Relaxed point defects in Cu2CdSiSe2S2 (C2)

Each is one defect in a periodic cell, named by the atoms that it adds and removes. Nearby atoms may have rearranged, and its site needn't be the most stable one. Unless it was free, the lattice is the bulk crystal's, which may come from another functional.

One Cu vacancy (Cd8Cu15S16Se16Si8), relaxed in r2SCAN:
63
Lattice="-5.0858 0 9.979 -16.9645 0 10.0213 12.7145 -11.1765 -24.9475" pbc="T T T"
S 7.162 -9.919 -16.997
Se 3.629 -9.61 -15.673
Cd 1.591 -11.164 -14.913
Se -0.378 -9.611 -14.159
Cu 3.947 -8.393 -13.58
S -3.76 -9.958 -12.889
Si 0.409 -8.288 -12.497
Si -5.515 -11.044 -12.432
S 4.576 -9.919 -12
Se 1.094 -9.571 -10.703
Cd 5.078 -8.415 -9.993
Se 3.119 -6.788 -9.251
Se -2.805 -9.593 -9.235
Cu 1.413 -8.407 -8.588
S -6.317 -9.902 -7.929
S -0.371 -7.131 -7.93
Si -2.125 -8.303 -7.461
Si -8.047 -11.111 -7.437
S -3.878 -7.13 -6.992
S 2.067 -4.325 -7.009
Cu 0.298 -5.619 -6.357
Cu -5.625 -8.439 -6.29
Se -7.372 -6.804 -5.687
Cd -3.405 -5.61 -4.975
Cd 2.537 -2.811 -4.985
Cd -9.297 -8.476 -4.9
Se 0.604 -6.81 -4.252
Cu -7.084 -5.605 -3.578
Cu -1.144 -2.806 -3.587
S -2.916 -7.102 -2.952
Si 1.269 -5.491 -2.492
S -6.419 -7.109 -1.994
S -0.463 -4.303 -1.997
Cu -8.216 -8.404 -1.378
Cu -2.252 -5.586 -1.38
Se -9.92 -6.793 -0.687
Se -3.971 -3.987 -0.714
Cd -5.929 -5.619 0.023
Se -7.888 -4.011 0.748
Se -1.959 -1.202 0.741
Cu -9.612 -5.594 1.42
Cu -3.675 -2.797 1.403
S -5.476 -1.548 2.035
S -11.401 -4.314 2.055
Si -13.143 -5.491 2.537
Si -7.233 -2.713 2.541
S -8.947 -1.542 2.922
Cu -10.712 -2.79 3.623
Cu -4.843 -0.016 3.599
Se -6.501 -4.026 4.287
Se -10.456 -3.99 5.743
Se -4.52 -1.203 5.707
S -8.016 -1.513 7.011
S -13.947 -4.318 7.059
Si -9.76 -2.683 7.505
S -11.512 -1.524 7.991
Cu -13.351 -2.765 8.633
Cu -7.34 -0.014 8.606
Se -14.958 -1.098 9.334
Cd -16.881 -2.737 10.02
Se -17.553 -1.208 14.273
Cd -13.585 -0.062 14.896
Cu -17.247 -0.012 16.38
